Relaxed structures: Cmc21 Si2N2O(100) on R-3 CaSnO3(0001)

2 cells of Si2N2O(100) on 2 of CaSnO3(0001), with [010] along [1-210]; the film is strained by +0.3% and −1.7% in the plane and +0.3% along its normal. The learned potential PET-MAD placed the film on the substrate, for up to three pairs of terminations. DFT then relaxed up to 6 Å on each side of the interface, with the rest of the substrate held and the rest of the film rigid, and the same atoms of each slab alone.

The interface (16 Ca, 40 N, 68 O, 40 Si and 16 Sn atoms), relaxed in r2SCAN+rVV10:
180
Lattice="5.5036 0 0 0 9.5325 0 0 0 57.6" pbc="T T F"
Ca 0.001 -0.001 6.979
Ca 2.753 4.766 6.979
O 3.435 0.041 7.646
O 1.07 1.768 7.649
O 3.75 2.955 7.649
O 0.683 4.807 7.646
O 3.822 6.534 7.649
O 0.999 7.722 7.649
Sn 0.001 3.176 8.67
Sn 2.753 7.942 8.67
Sn 2.752 1.588 8.885
Sn 0.001 6.354 8.885
O 4.527 1.83 9.955
O 1.655 3.001 9.956
O 4.83 4.697 9.958
O 1.775 6.596 9.955
O 4.407 7.768 9.956
O 2.079 9.463 9.958
Ca 2.753 4.765 10.906
Ca 0.001 9.531 10.906
Ca 0 3.178 11.784
Ca 2.752 7.944 11.784
O 3.876 0.171 12.721
O 0.962 1.324 12.721
O 3.418 3.271 12.721
O 1.124 4.937 12.721
O 3.713 6.091 12.721
O 0.666 8.037 12.721
Sn 2.752 1.589 13.694
Sn 0 6.355 13.694
Sn 0 0 14.075
Sn 2.752 4.766 14.075
O 1.79 0.264 15.048
O 4.379 1.418 15.048
O 2.086 3.084 15.048
O 4.542 5.031 15.048
O 1.628 6.184 15.048
O 4.838 7.85 15.048
Ca 0 3.178 15.985
Ca 2.752 7.944 15.985
Ca 2.752 1.589 16.868
Ca 0 6.355 16.868
O 0.666 1.683 17.805
O 3.876 3.348 17.805
O 0.962 4.502 17.805
O 3.418 6.449 17.805
O 1.124 8.114 17.805
O 3.713 9.268 17.805
Sn 0 0 18.779
Sn 2.752 4.766 18.779
Sn 0 3.178 19.159
Sn 2.752 7.944 19.159
O 4.838 1.495 20.133
O 1.79 3.442 20.133
O 4.379 4.596 20.133
O 2.086 6.261 20.133
O 4.542 8.208 20.133
O 1.628 9.362 20.133
Ca 2.754 1.587 21.047
Ca 5.503 6.355 21.058
Ca 2.745 4.764 21.972
Ca 0.008 9.531 21.971
O 3.407 0.068 22.849
O 1.098 1.797 22.868
O 3.743 2.916 22.885
O 0.655 4.827 22.903
O 3.861 6.55 22.872
O 0.991 7.667 22.86
Sn 2.756 7.942 23.947
Sn 5.49 3.176 23.991
Sn 2.75 1.583 24.164
Sn 5.491 6.358 24.192
O 2.029 9.48 25.111
O 4.508 1.766 25.194
O 1.676 2.982 25.18
O 4.743 4.729 25.178
O 1.766 6.569 25.159
O 4.453 7.813 25.177
Ca 2.646 4.755 26.031
Ca 0.08 0.001 26.079
O 1.569 4.808 28.058
O 1.087 9.49 28.147
Si 1.675 4.472 29.554
Si 1.607 9.273 29.578
Si 3.328 2.069 29.711
N 3.199 0.404 30.024
N 1.837 2.817 30.074
N 3.218 5.175 30.148
Si 3.253 6.807 30.122
N 1.814 7.595 30.094
N 4.597 2.777 30.646
N 4.599 7.609 30.639
N 0.472 5.17 30.655
N 0.493 0.403 30.773
Si 0.633 2.071 31.033
Si 4.483 4.43 31.037
Si 0.591 6.821 31.019
Si 4.442 9.294 31.024
O 0.931 2.401 32.602
O 4.1 4.724 32.591
O 0.917 7.111 32.584
O 4.037 9.48 32.592
Si 0.588 2.073 34.154
Si 4.424 4.457 34.153
Si 0.588 6.84 34.154
Si 4.424 9.223 34.153
N 0.445 0.41 34.512
N 4.571 2.795 34.518
N 0.445 5.177 34.512
N 4.571 7.561 34.518
N 3.197 0.41 35.114
N 1.82 2.795 35.108
N 3.197 5.177 35.114
N 1.82 7.561 35.108
Si 3.341 2.073 35.472
Si 1.672 4.456 35.473
Si 3.341 6.84 35.472
Si 1.672 9.223 35.473
O 3.676 2.341 37.038
O 1.323 4.727 37.037
O 3.676 7.107 37.038
O 1.323 9.493 37.037
Si 3.34 2.073 38.603
Si 1.672 4.457 38.602
Si 3.34 6.84 38.603
Si 1.672 9.223 38.602
N 3.197 0.41 38.961
N 1.819 2.795 38.967
N 3.197 5.177 38.961
N 1.819 7.561 38.967
N 0.445 0.41 39.563
N 4.572 2.795 39.557
N 0.445 5.177 39.563
N 4.572 7.561 39.557
Si 0.589 2.073 39.921
Si 4.424 4.456 39.922
Si 0.589 6.84 39.921
Si 4.424 9.223 39.922
O 0.924 2.341 41.487
O 4.075 4.727 41.486
O 0.924 7.107 41.487
O 4.075 9.493 41.486
Si 0.588 2.073 43.052
Si 4.424 4.457 43.051
Si 0.588 6.84 43.052
Si 4.424 9.223 43.051
N 0.445 0.41 43.41
N 4.571 2.795 43.416
N 0.445 5.177 43.41
N 4.571 7.561 43.416
N 3.197 0.41 44.012
N 1.82 2.795 44.006
N 3.197 5.177 44.012
N 1.82 7.561 44.006
Si 3.341 2.073 44.37
Si 1.672 4.456 44.371
Si 3.341 6.84 44.37
Si 1.672 9.223 44.371
O 3.686 2.321 45.935
O 1.35 4.76 45.935
O 3.686 7.088 45.935
O 1.35 9.526 45.935
Si 3.281 2.1 47.494
Si 1.647 4.439 47.502
Si 3.281 6.866 47.494
Si 1.647 9.205 47.502
N 1.764 2.783 47.803
N 1.764 7.55 47.803
N 3.16 0.434 47.897
N 3.16 5.2 47.897
N 0.443 0.45 48.447
N 4.547 2.791 48.42
N 0.443 5.216 48.447
N 4.547 7.557 48.42
Si 4.506 4.424 48.463
Si 4.506 9.191 48.463
Si 0.631 2.127 49.014
Si 0.631 6.893 49.014
O 0.896 2.439 50.476
O 0.896 7.205 50.476

The strained slab of Cmc21 Si2N2O(100) alone (40 N, 20 O and 40 Si atoms), relaxed in r2SCAN+rVV10:
100
Lattice="5.5036 0 0 0 9.5325 0 0 0 35.84" pbc="T T F"
O 1.316 0.061 6.73
O 1.317 4.827 6.73
Si 1.641 4.505 8.175
Si 1.64 9.272 8.175
Si 3.276 2.035 8.705
Si 3.276 6.801 8.705
N 3.234 0.402 8.75
N 1.842 2.834 8.751
N 3.235 5.168 8.75
N 1.843 7.601 8.751
N 4.623 2.815 9.275
N 4.624 7.582 9.275
N 0.516 0.397 9.405
N 0.516 5.164 9.405
Si 0.63 2.057 9.683
Si 4.495 4.48 9.689
Si 0.63 6.824 9.683
Si 4.495 9.247 9.689
O 4.07 4.701 11.247
O 4.069 9.467 11.247
O 0.919 2.387 11.251
O 0.919 7.154 11.251
Si 0.594 2.072 12.812
Si 4.43 4.456 12.811
Si 0.594 6.838 12.812
Si 4.43 9.222 12.811
N 0.451 0.409 13.171
N 4.577 2.794 13.176
N 0.451 5.175 13.171
N 4.577 7.56 13.176
N 3.203 0.409 13.772
N 1.826 2.793 13.766
N 3.203 5.176 13.772
N 1.826 7.559 13.766
Si 3.347 2.072 14.13
Si 1.678 4.455 14.131
Si 3.347 6.838 14.13
Si 1.678 9.221 14.131
O 3.682 2.339 15.696
O 1.329 4.726 15.695
O 3.682 7.106 15.696
O 1.329 9.492 15.695
Si 3.346 2.072 17.261
Si 1.678 4.456 17.26
Si 3.346 6.838 17.261
Si 1.678 9.222 17.26
N 3.203 0.409 17.619
N 1.825 2.794 17.625
N 3.203 5.175 17.619
N 1.825 7.56 17.625
N 0.451 0.409 18.221
N 4.578 2.793 18.215
N 0.451 5.176 18.221
N 4.578 7.559 18.215
Si 0.595 2.072 18.579
Si 4.429 4.455 18.58
Si 0.595 6.838 18.579
Si 4.429 9.221 18.58
O 0.93 2.339 20.145
O 4.081 4.726 20.144
O 0.93 7.106 20.145
O 4.081 9.492 20.144
Si 0.594 2.072 21.71
Si 4.43 4.456 21.709
Si 0.594 6.838 21.71
Si 4.43 9.222 21.709
N 0.451 0.409 22.068
N 4.577 2.794 22.074
N 0.451 5.175 22.068
N 4.577 7.56 22.074
N 3.203 0.409 22.67
N 1.826 2.793 22.664
N 3.203 5.176 22.67
N 1.826 7.559 22.664
Si 3.347 2.072 23.028
Si 1.678 4.455 23.029
Si 3.347 6.838 23.028
Si 1.678 9.221 23.029
O 3.692 2.32 24.593
O 1.356 4.758 24.593
O 3.692 7.086 24.593
O 1.356 9.525 24.593
Si 3.287 2.099 26.152
Si 1.653 4.438 26.16
Si 3.287 6.865 26.152
Si 1.653 9.204 26.16
N 1.77 2.782 26.461
N 1.77 7.548 26.461
N 3.166 0.433 26.555
N 3.166 5.199 26.555
N 0.449 0.449 27.106
N 4.553 2.79 27.078
Si 4.512 4.423 27.121
N 0.449 5.215 27.106
N 4.553 7.556 27.078
Si 4.512 9.189 27.121
Si 0.637 2.126 27.672
Si 0.637 6.892 27.672
O 0.902 2.438 29.134
O 0.902 7.204 29.134
